Relaxed structures: Nb6RhAu

In Nb6RhAu, one Au atom in 4 was replaced by Pd, Cd or Pt. All runs used one cell of 32 atoms, in which the atoms and the lattice relaxed.

Nb6RhAu (Pm-3), relaxed in r2SCAN+SOC:
{"group": "Pm-3", "cell": {"a": 5.18}, "sites": [["Au", "1b", 0.5, 0.5, 0.5], ["Nb", "6f", 0, 0.5, 0.2458], ["Rh", "1a", 0, 0, 0]]}

Pd substituting for Au in Nb6RhAu (Pm-3), 1 in 4, relaxed in r2SCAN:
{"group": "Im-3", "cell": {"a": 10.353}, "sites": [["Au", "6b", 0, 0, 0.5], ["Nb", "24g", 0, 0.2488, 0.1264], ["Nb", "24g", 0, 0.2499, 0.3727], ["Pd", "2a", 0, 0, 0], ["Rh", "8c", 0.25, 0.25, 0.25]]}

Pd substituting for Au in Nb6RhAu (Pm-3), 1 in 4, relaxed in PBEsol:
{"group": "Im-3", "cell": {"a": 10.274}, "sites": [["Au", "6b", 0, 0, 0.5], ["Nb", "24g", 0, 0.2487, 0.1266], ["Nb", "24g", 0, 0.25, 0.3725], ["Pd", "2a", 0, 0, 0], ["Rh", "8c", 0.25, 0.25, 0.25]]}

Pd substituting for Au in Nb6RhAu (Pm-3), 1 in 4, relaxed in r2SCAN+SOC:
{"group": "Im-3", "cell": {"a": 10.351}, "sites": [["Au", "6b", 0, 0, 0.5], ["Nb", "24g", 0, 0.249, 0.1263], ["Nb", "24g", 0, 0.2499, 0.3728], ["Pd", "2a", 0, 0, 0], ["Rh", "8c", 0.25, 0.25, 0.25]]}

Cd substituting for Au in Nb6RhAu (Pm-3), 1 in 4, relaxed in r2SCAN:
{"group": "Im-3", "cell": {"a": 10.377}, "sites": [["Au", "6b", 0, 0, 0.5], ["Cd", "2a", 0, 0, 0], ["Nb", "24g", 0, 0.2505, 0.1286], ["Nb", "24g", 0, 0.2505, 0.3734], ["Rh", "8c", 0.25, 0.25, 0.25]]}

Cd substituting for Au in Nb6RhAu (Pm-3), 1 in 4, relaxed in PBEsol:
{"group": "Im-3", "cell": {"a": 10.297}, "sites": [["Au", "6b", 0, 0, 0.5], ["Cd", "2a", 0, 0, 0], ["Nb", "24g", 0, 0.2504, 0.373], ["Nb", "24g", 0, 0.2508, 0.1285], ["Rh", "8c", 0.25, 0.25, 0.25]]}

Cd substituting for Au in Nb6RhAu (Pm-3), 1 in 4, relaxed in r2SCAN+SOC:
{"group": "Im-3", "cell": {"a": 10.375}, "sites": [["Au", "6b", 0, 0, 0.5], ["Cd", "2a", 0, 0, 0], ["Nb", "24g", 0, 0.2505, 0.3735], ["Nb", "24g", 0, 0.2507, 0.1285], ["Rh", "8c", 0.25, 0.25, 0.25]]}

Pt substituting for Au in Nb6RhAu (Pm-3), 1 in 4, relaxed in r2SCAN:
{"group": "Im-3", "cell": {"a": 10.353}, "sites": [["Au", "6b", 0, 0, 0.5], ["Nb", "24g", 0, 0.2485, 0.1262], ["Nb", "24g", 0, 0.2497, 0.3726], ["Pt", "2a", 0, 0, 0], ["Rh", "8c", 0.25, 0.25, 0.25]]}

Pt substituting for Au in Nb6RhAu (Pm-3), 1 in 4, relaxed in PBEsol:
{"group": "Im-3", "cell": {"a": 10.274}, "sites": [["Au", "6b", 0, 0, 0.5], ["Nb", "24g", 0, 0.2485, 0.1264], ["Nb", "24g", 0, 0.2498, 0.3725], ["Pt", "2a", 0, 0, 0], ["Rh", "8c", 0.25, 0.25, 0.25]]}

Pt substituting for Au in Nb6RhAu (Pm-3), 1 in 4, relaxed in r2SCAN+SOC:
{"group": "Im-3", "cell": {"a": 10.35}, "sites": [["Au", "6b", 0, 0, 0.5], ["Nb", "24g", 0, 0.2485, 0.1262], ["Nb", "24g", 0, 0.2497, 0.3728], ["Pt", "2a", 0, 0, 0], ["Rh", "8c", 0.25, 0.25, 0.25]]}
